Relaxed structures: bilayer Zr2PTe2

The layers stand free in vacuum.

One layer alone (1 P, 2 Te and 2 Zr atoms), relaxed in r2SCAN+rVV10:
5
Lattice="3.8341 0 0 -1.9171 3.3204 0 0 0 32.4" pbc="T T F"
Te 1.917 1.107 17.829
Zr 0 0 19.709
P 0 2.214 21.151
Zr 1.917 1.107 22.594
Te 0 0 24.473
